Relaxed structures: Fm-3m SrF2(110) on I-42d CdGeAs2(101)

3 cells of SrF2(110) on 2 of CdGeAs2(101), with [001] along [010]; the film is strained by +4.1% and +3.2% in the plane and −3.1% along its normal. The learned potential PET-MAD placed the film on the substrate, for up to three pairs of terminations. DFT then relaxed up to 6 Å on each side of the interface, with the rest of the substrate held and the rest of the film rigid, and the same atoms of each slab alone.

The interface (40 As, 20 Cd, 54 F, 20 Ge and 27 Sr atoms), relaxed in r2SCAN+rVV10:
161
Lattice="5.96 0 0 0 12.7451 0 0 0 57.6" pbc="T T F"
As 0.977 7.256 6.894
Cd 2.906 5.736 7.374
Cd 2.511 8.999 8.165
As 1.268 11.304 8.42
As 4.722 4.447 8.579
Ge 0.043 6.516 9.015
As 1.612 2.264 9.385
Ge 2.651 0.144 9.572
As 4.61 8.47 9.688
Ge 3.029 4.044 10.34
Ge 5.907 10.433 10.302
As 1.523 5.924 10.887
As 4.539 12.382 10.916
Cd 0.113 1.718 11.561
Cd 2.962 7.969 11.681
As 4.316 3.532 12.333
As 1.303 9.923 12.294
Cd 0 5.48 12.968
Cd 2.98 11.852 12.968
As 1.49 1.129 13.777
As 4.47 7.501 13.777
Ge 2.98 2.99 14.285
Ge 0 9.363 14.285
As 1.661 4.932 14.944
As 4.641 11.304 14.944
Ge 0 0.501 15.602
Ge 2.98 6.873 15.602
As 4.47 2.362 16.11
As 1.49 8.735 16.11
Cd 0 4.384 16.919
Cd 2.98 10.756 16.919
As 4.299 6.325 17.578
As 1.319 12.698 17.578
Cd 2.98 1.894 18.236
Cd 0 8.267 18.236
As 1.49 3.916 19.046
As 4.47 10.288 19.046
Ge 2.98 5.777 19.553
Ge 0 12.15 19.553
As 4.641 1.346 20.212
As 1.661 7.719 20.212
Ge 0 3.288 20.87
Ge 2.98 9.66 20.87
As 4.47 5.149 21.378
As 1.49 11.522 21.378
Cd 2.98 0.798 22.187
Cd 0 7.171 22.187
As 1.319 2.74 22.846
As 4.299 9.112 22.846
Cd 2.98 4.681 23.504
Cd 0 11.054 23.504
As 4.47 0.33 24.314
As 1.49 6.703 24.314
Ge 0 2.192 24.822
Ge 2.98 8.564 24.822
As 4.641 4.133 25.48
As 1.661 10.506 25.48
Ge 0 6.075 26.139
Ge 2.98 12.448 26.139
As 1.49 1.564 26.646
As 4.47 7.937 26.646
Cd 2.98 3.585 27.456
Cd 0 9.958 27.456
As 1.346 5.561 28.077
As 4.3 11.901 28.137
Cd 0.078 1.047 28.818
Cd 3.1 7.375 28.877
As 4.547 3.099 29.473
As 1.567 9.462 29.541
Ge 0.053 4.987 30.039
Ge 2.961 11.412 30.122
As 1.66 0.569 30.878
Ge 5.664 8.864 30.88
As 4.603 6.752 31.034
Ge 3.105 2.552 31.36
As 1.839 4.675 31.698
As 4.224 10.428 31.997
Cd 5.599 12.592 32.497
Cd 5.842 3.948 33.209
As 4.309 1.933 33.328
F 4.527 4.99 34.668
F 0.505 12.071 34.669
F 0.808 7.975 34.915
Sr 2.288 6.023 34.974
F 3.556 8.052 34.959
Sr 2.14 9.991 34.961
Sr 1.899 1.315 35.058
F 1.214 3.694 35.165
F 3.262 12.105 35.167
F 3.504 1.734 36.807
Sr 5.135 3.825 36.827
Sr 5.142 7.958 36.786
F 0.605 10.14 36.844
Sr 5.011 12.164 36.837
F 0.424 1.535 36.919
F 0.659 5.889 36.871
F 3.645 10.047 36.922
F 3.641 5.882 36.989
F 3.592 3.74 38.839
F 0.651 3.75 38.826
F 0.657 8.007 38.843
F 0.63 12.226 38.835
F 3.545 12.268 38.823
Sr 2.093 1.643 38.854
Sr 2.112 5.889 38.873
F 3.576 7.997 38.858
Sr 2.103 10.102 38.856
F 0.581 1.628 40.821
F 3.621 1.626 40.821
Sr 5.082 3.752 40.821
F 0.581 5.876 40.821
F 3.621 5.875 40.821
Sr 5.082 8 40.821
F 0.581 10.125 40.821
F 3.621 10.123 40.821
Sr 5.082 12.248 40.821
Sr 2.102 1.627 42.8
F 0.641 3.751 42.8
F 3.561 3.752 42.8
Sr 2.102 5.876 42.8
F 0.641 7.999 42.8
F 3.561 8 42.8
Sr 2.102 10.124 42.8
F 0.641 12.247 42.8
F 3.561 12.249 42.8
F 0.581 1.628 44.779
F 3.621 1.626 44.779
Sr 5.082 3.752 44.779
F 0.581 5.876 44.779
F 3.621 5.875 44.779
Sr 5.082 8 44.779
F 0.581 10.125 44.779
F 3.621 10.123 44.779
Sr 5.082 12.248 44.779
Sr 2.102 1.629 46.729
Sr 2.102 5.878 46.729
Sr 2.102 10.126 46.729
F 3.567 3.75 46.769
F 0.641 3.75 46.769
F 0.641 7.998 46.769
F 3.567 7.998 46.769
F 0.641 12.247 46.769
F 3.567 12.246 46.769
F 0.576 1.626 48.712
F 3.625 1.624 48.712
F 0.576 5.874 48.712
F 3.625 5.872 48.712
F 0.576 10.122 48.712
F 3.625 10.121 48.712
Sr 5.082 3.749 48.815
Sr 5.082 7.997 48.815
Sr 5.082 12.245 48.815
Sr 2.101 1.622 50.55
Sr 2.101 5.871 50.55
Sr 2.101 10.119 50.55
F 0.751 3.748 50.678
F 3.452 3.747 50.677
F 0.751 7.997 50.678
F 3.452 7.995 50.677
F 0.751 12.245 50.678
F 3.452 12.244 50.677

The strained slab of Fm-3m SrF2(110) alone (54 F and 27 Sr atoms), relaxed in r2SCAN+rVV10:
81
Lattice="5.96 0 0 0 12.7451 0 0 0 28.8" pbc="T T F"
F 3.475 3.75 6.523
F 0.776 3.756 6.521
F 0.777 8.004 6.522
F 3.477 8.002 6.522
F 0.774 12.251 6.522
F 3.476 12.253 6.523
Sr 2.127 1.628 6.649
Sr 2.127 5.877 6.649
Sr 2.125 10.125 6.649
Sr 5.107 3.756 8.382
Sr 5.107 8.005 8.382
Sr 5.106 12.252 8.383
F 0.601 1.633 8.487
F 3.652 1.629 8.489
F 0.601 5.88 8.487
F 3.654 5.879 8.487
F 0.601 10.129 8.489
F 3.653 10.127 8.487
F 0.664 3.757 10.433
F 3.589 3.757 10.434
F 0.664 8.005 10.433
F 3.589 8.005 10.433
F 0.663 12.254 10.432
F 3.588 12.253 10.433
Sr 2.127 1.634 10.472
Sr 2.126 5.882 10.472
Sr 2.127 10.131 10.472
F 0.606 1.635 12.422
F 3.646 1.633 12.422
Sr 5.106 3.758 12.422
F 0.606 5.883 12.422
F 3.646 5.881 12.422
Sr 5.106 8.007 12.422
F 0.606 10.131 12.422
F 3.646 10.13 12.422
Sr 5.106 12.255 12.422
Sr 2.127 1.634 14.401
F 0.666 3.757 14.401
F 3.586 3.759 14.401
Sr 2.127 5.882 14.401
F 0.666 8.006 14.401
F 3.586 8.007 14.401
Sr 2.127 10.131 14.401
F 0.666 12.254 14.401
F 3.586 12.255 14.401
F 0.606 1.635 16.38
F 3.646 1.633 16.38
Sr 5.106 3.758 16.38
F 0.606 5.883 16.38
F 3.646 5.881 16.38
Sr 5.106 8.007 16.38
F 0.606 10.131 16.38
F 3.646 10.13 16.38
Sr 5.106 12.255 16.38
Sr 2.127 1.636 18.33
Sr 2.127 5.884 18.33
Sr 2.127 10.133 18.33
F 0.666 3.757 18.37
F 3.591 3.756 18.37
F 0.666 8.005 18.37
F 3.591 8.005 18.37
F 0.666 12.253 18.37
F 3.591 12.253 18.37
F 0.6 1.632 20.313
F 3.65 1.63 20.313
F 0.6 5.881 20.313
F 3.65 5.879 20.313
F 0.6 10.129 20.313
F 3.65 10.127 20.313
Sr 5.106 3.755 20.416
Sr 5.106 8.004 20.416
Sr 5.106 12.252 20.416
Sr 2.126 1.629 22.151
Sr 2.126 5.877 22.151
Sr 2.126 10.126 22.151
F 0.776 3.755 22.279
F 3.477 3.754 22.278
F 0.776 8.003 22.279
F 3.477 8.002 22.278
F 0.776 12.252 22.279
F 3.477 12.25 22.278
